Relaxed structures from a DFT study of a regular Zn-O bond near the interface of amorphous HfO2 on amorphous InGaZn4O7

They can include metastable forms and reference structures, such as a clean host or a free molecule. Learned potentials proposed many of the starting structures, and made any amorphous part.

A reaction's end (Ga11H2Hf40In11O157Zn44), relaxed in r2SCAN:
265
Lattice="11 0 0 0 11 0 0 0 26.5684" pbc="T T T"
O 4.423 8.642 0.077
O 2.985 6.479 0.62
O 10.969 7.152 0.585
In 1.442 2.593 0.856
O 6.779 8.994 0.908
O 9.705 9.521 0.921
Zn 0.099 10.852 1.042
Zn 7.322 7.13 1.117
O 1.88 10.027 1.208
O 6.158 5.576 1.34
Zn 2.857 8.401 1.338
O 5.178 0.005 1.516
Zn 5.871 1.832 1.47
O 1.299 4.55 1.484
In 7.967 10.538 1.617
O 10.808 1.619 2.023
Zn 4.382 5.986 1.96
Zn 3.305 0.096 2.063
Zn 10.127 7.929 2.208
O 7.74 1.469 2.34
O 2.578 1.868 2.469
Zn 5.517 9.173 2.468
O 5.311 3.288 2.596
O 8.844 4.143 2.679
Zn 6.867 4.371 2.721
Ga 9.246 2.382 2.794
O 8.378 7.272 2.799
O 4.205 7.835 2.794
Zn 1.414 5.205 3.251
O 3.396 5.464 3.631
O 7.001 9.967 3.588
Zn 0.929 1.838 3.709
O 0.04 6.508 3.673
In 3.664 3.225 3.768
O 10.209 9.18 3.943
O 3.915 10.566 3.93
In 8.966 5.716 4.134
Zn 5.705 0.223 4.381
O 1.648 3.533 4.438
O 9.883 1.866 4.526
Ga 3.628 7.138 4.493
O 2.134 8.342 4.544
Zn 8.141 8.694 4.482
O 7.023 4.85 4.646
Ga 0.348 7.946 4.794
Zn 10.043 10.936 4.764
O 4.944 2.042 5.042
O 1.205 0.297 5.055
Ga 2.677 10.041 5.12
Zn 6.288 3.335 5.499
O 8.169 7.188 5.679
O 4.985 7.387 5.686
Zn 0.923 4.659 5.935
O 9.933 4.93 5.862
Zn 9.448 3.04 6.12
Zn 6.433 6.115 6.103
O 8.79 10.37 6.142
O 2.198 6.024 6.402
O 5.921 10.825 6.37
Ga 1.1 1.341 6.613
O 10.972 7.904 6.578
Zn 4.601 1.274 6.789
O 7.674 2.382 6.772
Zn 5.278 8.972 6.769
O 3.256 9.533 6.818
O 0.348 2.964 6.914
O 5.27 4.486 6.884
Ga 7.577 0.462 6.995
In 9.36 6.545 7.323
O 2.762 1.136 7.372
Zn 10.102 9.52 7.39
Zn 3.618 5.254 7.474
O 0.012 0.262 7.65
Zn 1.798 7.505 7.666
O 7.551 5.484 7.972
In 6.5 3.614 8.442
O 6.254 8.31 8.363
Ga 2.549 10.417 8.364
O 5.139 1.989 8.531
Zn 0.578 3.871 8.693
O 10.632 5.565 8.693
O 7.515 0.23 8.812
O 9.305 8.352 8.781
O 1.355 9.044 8.799
O 2.534 4.077 8.882
O 3.414 6.846 8.905
Zn 3.228 2.295 9.229
Ga 0.077 0.89 9.387
Zn 4.534 8.335 9.465
O 4.081 10.233 9.518
In 6.657 6.435 9.593
O 1.892 0.728 9.746
Zn 5.609 0.557 9.753
O 10.598 2.587 9.763
In 7.617 9.335 9.854
O 5.305 4.824 10.007
In 10.851 8.873 10.347
O 9.903 10.89 10.332
O 7.319 3.073 10.446
In 3.218 5.385 10.449
Ga 10.206 5.891 10.43
Zn 8.173 1.294 10.527
O 8.358 6.121 10.868
O 5.984 7.971 10.862
O 4.01 1.995 11.078
O 0.535 6.992 11.067
O 6.762 10.966 11.231
Zn 5.504 3.296 11.366
In 3.051 10.83 11.352
O 8.883 8.869 11.525
Zn 10.696 2.647 11.693
Zn 8.337 4.267 11.655
O 10.338 4.55 11.694
O 1.201 9.658 11.814
O 2.214 4.403 12.067
O 3.74 6.51 12.172
Zn 2.183 7.964 12.162
O 3.902 9.156 12.307
Zn 9.405 10.619 12.273
O 9.07 1.595 12.384
Zn 2.652 2.495 12.442
Ga 5.087 7.731 12.516
Zn 8.257 7.382 12.559
H 2.532 0.566 12.905
Zn 0.643 5.486 12.9
O 0.784 1.965 13.071
Zn 6.454 0.03 13.157
O 5.197 3.911 13.19
O 6.517 6.98 13.423
O 8.282 4.227 13.606
Zn 3.496 4.954 13.562
Zn 1.039 10.811 13.582
O 4.668 0.53 13.738
O 1.455 7.122 13.744
O 9.517 6.842 13.933
O 10.196 10.041 13.942
Ga 8.571 2.422 14.026
Zn 6.473 5.023 14.08
O 6.895 1.766 14.158
Zn 3.91 9.918 14.247
Zn 10.871 8.171 14.299
O 7.181 9.568 14.291
O 2.988 2.831 14.392
O 0.061 4.555 14.613
O 4.493 8.083 14.716
Hf 4.991 2.259 14.789
O 2.088 9.567 14.879
Hf 0.92 2.803 14.96
O 9.888 2.019 15.327
Hf 9.305 5.366 15.304
O 3.068 5.589 15.382
Hf 2.562 7.533 15.467
Hf 6.487 7.864 15.499
Hf 8.767 10.159 15.464
O 1.373 0.825 15.573
H 2.33 1.002 15.638
O 7.3 5.964 15.627
O 5.217 3.998 16.005
O 0.672 7.765 16.206
O 8.463 8.339 16.231
O 8.234 3.825 16.258
O 7.786 0.551 16.518
O 4.883 1.204 16.463
O 10.403 9.929 16.605
O 1.804 3.286 16.774
O 5.888 9.247 16.937
Hf 1.414 10.141 16.947
O 5.455 6.694 17.037
Hf 3.405 4.574 17.129
O 9.778 5.998 17.158
O 2.954 8.76 17.183
Hf 8.857 2.186 17.319
Hf 6.662 4.797 17.395
Hf 10.181 7.958 17.552
Hf 5.992 0.201 17.711
O 2.029 0.646 18.075
O 10.325 3.513 18.185
O 2.945 6.214 18.216
Hf 4.583 8.074 18.167
O 10.285 1.003 18.293
O 7.383 3.019 18.426
Hf 1.007 2.272 18.517
O 4.945 4.308 18.498
O 0.491 9.297 18.686
O 7.726 5.953 18.829
O 7.627 0.451 19.02
O 8.833 8.745 18.955
O 4.833 10.004 18.974
O 2.405 3.798 19.168
Hf 9.613 5.15 19.234
O 0.225 6.744 19.227
O 5.241 1.581 19.326
Hf 9.42 10.676 19.63
O 5.66 7.499 19.831
Hf 1.882 5.695 20.012
Hf 4.271 3.28 20.107
Hf 7.717 7.686 20.268
Hf 7.289 2.097 20.427
O 0.761 2.007 20.522
O 8.721 3.731 20.525
Hf 1.185 8.87 20.474
Hf 4.47 0.047 20.61
O 2.793 7.575 20.577
O 2.498 10.369 20.651
O 0.045 4.686 20.751
O 9.09 1.221 20.884
O 9.065 6.458 20.974
O 5.951 3.539 21.141
O 10.956 10.414 21.083
O 3.558 5.007 21.194
O 3.434 1.722 21.252
O 8.425 9.584 21.325
O 6.276 0.546 21.468
Hf 10.185 2.808 21.566
Hf 4.739 7.426 21.679
Hf 1.677 0.782 21.93
O 4.806 9.482 21.897
O 0.018 8.032 22.086
O 6.79 7.988 22.139
O 1.431 5.976 22.339
Hf 10.258 5.934 22.511
O 7.768 2.535 22.715
O 5.742 5.94 22.663
Hf 6.717 10.032 22.704
O 1.709 3.199 22.902
Hf 9.973 9.925 22.893
O 10.883 1.184 22.969
Hf 6.551 4.127 23.036
Hf 2.915 4.65 23.119
O 1.645 9.761 23.079
O 10.326 3.982 23.232
O 3.607 7.416 23.373
O 8.294 5.514 23.465
Hf 1.573 7.733 23.511
O 8.35 10.922 23.598
O 4.62 3.525 23.652
O 8.892 8.303 23.8
O 2.387 1.009 23.879
Hf 7.16 7.118 24.11
O 5.749 0.646 24.272
Hf 0.542 2.484 24.527
O 10.973 6.745 24.514
O 6.134 8.934 24.49
Hf 7.764 1.541 24.663
O 2.472 5.723 24.808
O 10.797 9.735 24.819
Hf 4.087 1.926 24.889
Zn 9.158 4.175 24.935
O 7.211 3.618 25.026
O 9.56 2.135 25.121
Hf 1.873 10.445 25.141
O 5.65 6.134 25.258
O 2.134 8.4 25.348
Hf 3.958 7.167 25.445
O 2.406 2.985 25.587
Hf 9.868 8.142 25.684
O 3.708 0.079 25.816
O 0.003 4.144 25.769
O 8.209 7.041 25.936
Hf 5.604 10.224 26.044
O 0.815 0.956 26.081
O 7.323 0.408 26.331
Zn 5.935 4.431 26.301
O 5.118 2.65 26.417
Hf 1.114 5.7 26.392

A reaction's end (Ga11H2Hf40In11O157Zn44), relaxed in HSE06:
265
Lattice="11 0 0 0 11 0 0 0 26.5684" pbc="T T T"
O 4.379 8.614 0.104
O 2.934 6.474 0.631
O 10.941 7.106 0.553
In 1.474 2.515 0.824
O 6.768 8.966 0.891
O 9.704 9.493 0.899
Zn 0.145 10.791 1.043
Zn 7.325 7.096 1.098
O 6.154 5.539 1.32
Zn 5.896 1.782 1.393
O 1.287 4.472 1.445
Zn 2.834 8.376 1.378
O 1.84 9.966 1.511
O 5.145 10.972 1.507
In 7.973 10.509 1.555
Zn 4.4 6.027 1.934
O 10.867 1.587 2.013
Zn 3.308 0.066 2.159
Zn 10.167 7.918 2.178
O 7.815 1.422 2.298
O 2.621 1.875 2.459
Zn 5.53 9.162 2.463
O 5.411 3.204 2.594
O 8.892 4.114 2.678
Zn 6.912 4.361 2.693
Ga 9.302 2.354 2.751
O 8.425 7.229 2.775
O 4.227 7.823 2.827
Zn 1.475 5.169 3.192
O 3.455 5.436 3.604
O 7.039 9.945 3.562
Zn 0.987 1.852 3.709
In 3.737 3.213 3.719
O 0.115 6.494 3.66
O 10.263 9.157 3.921
O 3.977 10.582 4.016
In 9.046 5.688 4.111
Zn 5.778 0.227 4.379
O 1.734 3.533 4.429
Zn 8.201 8.637 4.377
O 9.964 1.877 4.49
Ga 3.664 7.092 4.524
O 7.092 4.875 4.616
O 2.199 8.339 4.602
Zn 10.136 10.938 4.692
Ga 0.409 7.937 4.77
O 5.006 2.077 5.039
O 1.272 0.301 5.1
Ga 2.732 10.03 5.176
Zn 6.353 3.369 5.48
O 8.283 7.184 5.654
O 5.055 7.396 5.674
O 10.041 4.945 5.85
Zn 1.04 4.663 5.918
Zn 9.565 3.05 6.083
Zn 6.527 6.146 6.069
O 8.913 10.457 6.107
O 2.331 6.055 6.337
O 6.017 10.859 6.376
O 0.08 7.933 6.57
Ga 1.188 1.328 6.661
O 7.766 2.432 6.738
Zn 5.358 8.991 6.735
Zn 4.674 1.309 6.771
Ga 7.685 0.524 6.935
O 0.452 2.966 6.932
O 5.367 4.518 6.889
O 3.306 9.508 6.886
In 9.471 6.551 7.301
Zn 10.177 9.57 7.319
O 2.86 1.127 7.411
Zn 3.706 5.286 7.474
Zn 1.988 7.634 7.56
O 0.161 0.255 7.75
O 7.645 5.525 7.975
O 6.343 8.339 8.335
In 6.6 3.66 8.411
O 5.26 2.026 8.507
Ga 2.684 10.451 8.479
O 7.72 0.268 8.745
Zn 0.648 3.865 8.725
O 10.666 5.543 8.729
O 9.377 8.388 8.694
O 2.616 4.131 8.909
O 3.524 6.888 8.86
O 1.508 9.056 8.871
Zn 3.347 2.351 9.216
Ga 0.289 0.899 9.48
Zn 4.645 8.361 9.454
Zn 5.797 0.543 9.612
In 6.757 6.449 9.595
O 4.239 10.267 9.582
O 2.092 0.773 9.846
In 7.686 9.336 9.759
O 10.722 2.566 9.854
O 5.38 4.888 10.009
In 10.882 8.896 10.209
Zn 8.322 1.373 10.425
O 7.407 3.124 10.395
In 3.342 5.496 10.43
O 10.16 10.844 10.412
Ga 10.278 5.89 10.461
O 6.089 7.98 10.834
O 8.432 6.09 10.874
O 0.511 7.127 11.034
O 4.104 2.117 11.062
O 6.977 10.99 11.102
Zn 5.624 3.362 11.358
O 8.902 8.81 11.415
In 3.406 0.04 11.533
Zn 8.441 4.264 11.666
O 10.444 4.559 11.739
Zn 10.837 2.637 11.82
O 1.694 9.827 11.902
O 3.751 6.929 12.047
Zn 2.082 7.947 12.044
O 2.324 4.667 12.077
Zn 9.313 10.565 12.203
O 9.135 1.595 12.306
Zn 2.81 2.748 12.428
Zn 8.284 7.361 12.533
Ga 5.195 7.986 12.536
O 4.754 9.761 12.52
O 1.131 1.956 13.045
Zn 6.371 10.798 12.95
O 5.184 4.064 13.126
Zn 0.575 5.516 13.071
O 3.782 0.954 13.499
O 6.512 7.059 13.456
Zn 1.051 10.674 13.516
O 8.191 4.108 13.589
Zn 3.562 5.223 13.554
O 6.54 1.637 13.728
O 1.401 7.256 13.702
Ga 8.26 2.278 13.832
O 10.091 9.841 13.798
O 9.535 6.625 13.854
Zn 6.493 5.082 14.074
H 10.827 0.848 14.205
O 7.149 9.618 14.327
O 3.059 3.278 14.433
Zn 10.697 8.083 14.351
Hf 4.866 2.291 14.69
O 0.011 4.358 14.689
Zn 4.075 10.36 14.694
O 4.486 8.384 14.755
H 0.152 0.672 14.863
O 2.078 9.996 15.042
Hf 1.242 2.858 15.081
O 9.16 1.51 15.208
O 3.174 5.936 15.333
Hf 9.3 5.298 15.394
Hf 2.53 7.849 15.376
Hf 8.752 10.295 15.418
Hf 6.505 7.895 15.539
O 7.303 5.954 15.659
O 5.254 3.888 15.952
O 4.82 0.789 16.07
O 0.632 7.758 16.114
O 8.488 8.364 16.154
O 8.257 3.798 16.268
O 0.841 1.4 16.352
O 10.4 9.982 16.517
O 7.607 0.378 16.686
O 1.986 3.619 16.835
Hf 3.55 4.88 17.043
O 5.31 6.557 16.995
O 5.884 9.107 17.046
Hf 1.379 10.427 17.07
Hf 8.798 2.074 17.241
O 9.801 6.044 17.188
O 2.88 8.833 17.185
Hf 6.659 4.696 17.405
Hf 10.175 8.05 17.481
Hf 5.869 0.098 17.73
O 10.268 3.502 18.087
Hf 4.465 7.969 18.189
O 2.154 0.709 18.343
O 10.129 0.971 18.348
O 7.27 2.826 18.321
Hf 0.997 2.334 18.389
O 3.007 6.295 18.367
O 4.908 4.25 18.46
O 0.428 9.38 18.626
O 7.669 5.832 18.772
O 8.809 8.668 18.944
O 4.703 9.905 18.973
O 7.419 0.25 19.136
O 5.1 1.507 19.243
Hf 9.557 5.112 19.205
O 2.275 3.791 19.316
O 0.293 6.864 19.331
Hf 9.3 10.627 19.631
O 5.615 7.443 19.827
Hf 4.157 3.23 20.061
Hf 1.825 5.662 20.115
Hf 7.655 7.685 20.283
Hf 7.172 1.994 20.375
O 8.641 3.636 20.385
Hf 1.052 8.759 20.415
O 0.607 1.983 20.459
Hf 4.33 10.979 20.579
O 10.927 4.691 20.74
O 2.707 7.56 20.702
O 2.389 10.279 20.662
O 8.952 1.139 20.899
O 8.966 6.399 20.937
O 5.862 3.446 21.102
O 10.842 10.321 21.054
O 3.325 1.677 21.188
O 3.561 5.004 21.214
O 8.319 9.509 21.316
O 6.113 0.529 21.483
Hf 10.049 2.741 21.522
Hf 4.675 7.362 21.675
Hf 1.555 0.754 21.812
O 4.721 9.423 21.877
O 10.933 7.948 22.072
O 6.706 7.95 22.151
O 1.379 5.901 22.331
Hf 10.184 5.886 22.479
O 7.752 2.509 22.675
O 5.711 5.886 22.68
Hf 6.597 10.007 22.698
O 10.82 1.152 22.933
O 1.681 3.199 22.912
Hf 9.896 9.851 22.878
Hf 6.489 4.061 22.981
O 1.507 9.701 23.034
Hf 2.902 4.623 23.134
O 10.267 3.924 23.184
O 8.253 5.477 23.441
O 3.564 7.328 23.376
Hf 1.531 7.68 23.459
O 4.582 3.463 23.628
O 8.271 10.864 23.572
O 2.357 0.959 23.768
O 8.837 8.246 23.789
Hf 7.096 7.069 24.099
O 5.698 0.589 24.261
Hf 0.49 2.462 24.479
O 10.95 6.715 24.489
O 6.062 8.891 24.491
Hf 7.724 1.498 24.626
Hf 4.031 1.858 24.848
O 2.442 5.68 24.83
O 10.723 9.702 24.799
Zn 9.101 4.13 24.887
O 7.145 3.568 24.974
Hf 1.8 10.423 24.992
O 9.508 2.096 25.097
O 5.586 6.12 25.271
O 2.111 8.405 25.284
O 2.357 2.919 25.546
Hf 3.896 7.157 25.452
O 10.954 4.111 25.72
Hf 9.836 8.089 25.652
O 3.629 0.015 25.764
O 8.18 6.988 25.912
O 0.801 0.892 26.047
Hf 5.541 10.186 26.044
O 7.251 0.406 26.321
Zn 5.876 4.392 26.263
O 5.048 2.61 26.382
Hf 1.07 5.638 26.375

A reaction's end (Ga11H2Hf40In11O157Zn44), relaxed in HSE06:
265
Lattice="11 0 0 0 11 0 0 0 26.5684" pbc="T T T"
O 4.382 8.612 0.123
O 10.938 7.107 0.541
O 2.941 6.476 0.651
In 1.466 2.507 0.846
O 6.769 8.962 0.901
O 9.711 9.492 0.866
Zn 7.338 7.097 1.107
Zn 0.159 10.779 1.055
O 6.166 5.54 1.316
Zn 5.908 1.782 1.408
Zn 2.858 8.369 1.43
O 1.29 4.468 1.464
O 1.859 9.962 1.505
O 5.159 10.973 1.5
In 7.984 10.498 1.563
O 10.871 1.577 2.017
Zn 4.42 6.029 1.96
Zn 3.321 0.069 2.156
Zn 10.173 7.918 2.175
O 7.825 1.42 2.286
O 2.632 1.873 2.463
Zn 5.537 9.157 2.492
O 5.411 3.217 2.578
O 8.902 4.109 2.681
Zn 6.923 4.361 2.695
Ga 9.308 2.349 2.764
O 8.437 7.237 2.774
O 4.239 7.812 2.862
Zn 1.488 5.175 3.205
O 3.468 5.428 3.612
O 0.128 6.506 3.644
O 7.059 9.95 3.561
Zn 0.997 1.852 3.711
In 3.75 3.214 3.723
O 10.276 9.173 3.906
O 4.005 10.574 3.996
In 9.051 5.698 4.111
Zn 5.796 0.232 4.381
O 1.746 3.534 4.429
Zn 8.228 8.67 4.417
O 9.977 1.872 4.498
O 7.1 4.875 4.612
Ga 3.651 7.066 4.579
O 2.205 8.349 4.598
Zn 10.161 10.936 4.739
Ga 0.413 7.95 4.758
O 5.025 2.079 5.029
O 1.308 0.314 5.081
Ga 2.76 10.034 5.162
Zn 6.381 3.363 5.488
O 8.286 7.187 5.652
O 5.066 7.395 5.7
O 10.055 4.958 5.839
Zn 1.056 4.689 5.908
Zn 9.586 3.063 6.091
Zn 6.538 6.143 6.073
O 8.922 10.402 6.122
O 2.385 6.084 6.286
O 6.032 10.86 6.365
Ga 1.218 1.365 6.631
O 0.082 7.917 6.552
O 7.79 2.424 6.722
Zn 4.695 1.316 6.766
Zn 5.392 8.991 6.755
Ga 7.708 0.511 6.929
O 0.487 3.002 6.915
O 5.377 4.517 6.879
O 3.34 9.529 6.871
In 9.471 6.568 7.306
O 2.873 1.146 7.41
Zn 10.229 9.556 7.38
Zn 3.727 5.299 7.47
Zn 2.003 7.649 7.53
O 0.135 0.31 7.668
O 7.639 5.542 7.976
In 6.602 3.679 8.42
O 6.382 8.371 8.373
O 5.258 2.045 8.495
Ga 2.674 10.462 8.455
O 7.679 0.277 8.734
Zn 0.659 3.891 8.718
O 10.652 5.544 8.717
O 9.422 8.356 8.749
O 1.448 9.098 8.755
O 2.631 4.151 8.88
O 3.531 6.92 8.861
Zn 3.329 2.351 9.195
Ga 0.235 0.909 9.414
Zn 4.678 8.387 9.467
Zn 5.767 0.521 9.564
In 6.767 6.499 9.596
O 4.204 10.269 9.58
O 2.036 0.755 9.831
O 10.713 2.584 9.803
In 7.802 9.383 9.819
O 5.395 4.915 10.006
O 10.04 10.823 10.224
In 0.004 8.934 10.285
Zn 8.248 1.348 10.438
O 7.392 3.139 10.397
In 3.364 5.505 10.41
Ga 10.251 5.929 10.44
O 8.414 6.139 10.891
O 6.096 8.02 10.875
O 4.078 2.109 11.029
O 0.542 7.09 11.011
O 6.896 10.983 11.074
Zn 5.603 3.346 11.331
O 9 8.904 11.523
In 3.351 10.996 11.513
Zn 10.749 2.644 11.744
Zn 8.424 4.284 11.665
O 10.404 4.591 11.708
O 1.758 9.599 11.767
O 2.366 4.684 12.052
O 3.817 6.849 12.121
Zn 2.11 7.774 12.09
O 9.064 1.632 12.266
Zn 9.677 10.682 12.251
H 0.287 0.441 12.396
Zn 2.813 2.749 12.402
Zn 8.29 7.435 12.549
Ga 5.203 7.99 12.566
O 4.712 9.772 12.609
Zn 6.411 10.766 12.921
Zn 0.615 5.394 13.032
O 1.04 2.431 13.071
O 5.204 3.998 13.142
O 3.665 1.004 13.457
O 6.518 7.032 13.464
Zn 1.008 10.536 13.506
O 8.217 4.071 13.606
Zn 3.594 5.207 13.558
O 6.554 1.581 13.79
O 1.359 7.142 13.758
Ga 8.277 2.233 13.854
O 9.44 6.621 13.91
Zn 6.521 5.074 13.997
O 10.056 9.804 13.994
O 7.054 9.548 14.333
Zn 10.669 8.009 14.372
O 3.083 3.327 14.502
Zn 4.046 10.306 14.601
Hf 4.842 2.255 14.684
O 0.024 4.446 14.768
O 4.445 8.274 14.761
O 2.087 9.845 14.929
Hf 1.234 2.905 15
O 9.263 1.431 15.197
H 10.717 1.043 15.409
Hf 9.251 5.25 15.384
O 3.137 5.842 15.39
Hf 2.527 7.757 15.393
Hf 8.634 10.226 15.42
Hf 6.437 7.82 15.557
O 0.691 1.043 15.662
O 7.234 5.876 15.665
O 4.723 0.708 16.023
O 5.2 3.784 16.037
O 0.599 7.94 16.169
O 8.395 8.309 16.188
O 8.21 3.719 16.268
O 7.455 0.477 16.546
O 10.184 10.004 16.681
O 1.917 3.403 16.893
Hf 1.238 10.266 16.913
O 5.302 6.545 17.028
O 5.825 9.092 17.04
Hf 3.465 4.721 17.056
O 9.771 6.023 17.174
O 2.839 8.789 17.183
Hf 8.665 2.023 17.289
Hf 6.605 4.7 17.413
Hf 10.074 8.015 17.508
Hf 5.785 0.076 17.674
O 1.916 0.732 18.002
O 10.246 3.513 18.097
Hf 4.41 7.931 18.204
O 10.132 1.035 18.322
O 2.945 6.218 18.324
O 7.228 2.892 18.384
Hf 0.898 2.347 18.526
O 4.863 4.257 18.5
O 0.35 9.371 18.647
O 7.657 5.839 18.789
O 7.487 0.337 18.989
O 8.743 8.67 18.953
O 4.675 9.883 18.974
O 5.056 1.484 19.218
Hf 9.537 5.102 19.222
O 0.259 6.843 19.34
O 2.261 3.771 19.352
Hf 9.326 10.613 19.589
O 5.595 7.428 19.83
Hf 4.153 3.228 20.095
Hf 1.819 5.662 20.104
Hf 7.629 7.662 20.293
Hf 7.178 1.989 20.364
O 8.627 3.631 20.41
Hf 1.051 8.76 20.396
O 0.599 1.972 20.517
O 2.732 7.574 20.615
O 2.362 10.317 20.558
Hf 4.327 10.962 20.575
O 10.917 4.669 20.755
O 8.955 1.114 20.871
O 8.963 6.399 20.954
O 5.861 3.411 21.126
O 10.844 10.325 21.057
O 3.313 1.655 21.198
O 3.571 5.032 21.203
O 8.309 9.512 21.297
O 6.138 0.499 21.431
Hf 10.001 2.727 21.579
Hf 4.664 7.355 21.672
Hf 1.558 0.709 21.845
O 4.689 9.427 21.894
O 10.933 7.978 22.076
O 6.684 7.961 22.154
O 1.383 5.939 22.316
Hf 10.197 5.883 22.482
O 7.806 2.513 22.668
O 5.723 5.875 22.661
Hf 6.573 10.013 22.713
Hf 9.85 9.846 22.848
O 10.824 1.152 22.948
O 1.717 3.263 22.97
Hf 6.516 4.061 22.985
O 1.63 9.714 22.998
Hf 2.939 4.686 23.146
O 10.276 3.929 23.206
O 8.253 5.474 23.445
O 3.539 7.266 23.362
Hf 1.511 7.706 23.471
O 4.597 3.482 23.639
O 8.257 10.867 23.567
O 2.338 0.993 23.783
O 8.811 8.255 23.785
Hf 7.087 7.064 24.099
O 5.708 0.587 24.236
Hf 0.524 2.465 24.492
O 10.938 6.71 24.477
O 6.038 8.879 24.496
Hf 7.735 1.494 24.648
O 10.773 9.646 24.721
Hf 4.042 1.877 24.853
Zn 9.119 4.125 24.904
O 2.438 5.674 24.864
O 7.161 3.564 24.971
Hf 1.825 10.429 24.992
O 9.522 2.09 25.1
O 5.576 6.112 25.26
O 2.134 8.41 25.28
Hf 3.889 7.158 25.47
O 2.378 2.898 25.594
Hf 9.832 8.087 25.643
O 3.646 0.016 25.749
O 10.969 4.098 25.742
O 8.177 6.985 25.906
O 0.803 0.87 26.044
Hf 5.546 10.178 26.057
O 7.269 0.382 26.312
Zn 5.888 4.394 26.266
O 5.09 2.596 26.371
Hf 1.076 5.631 26.404
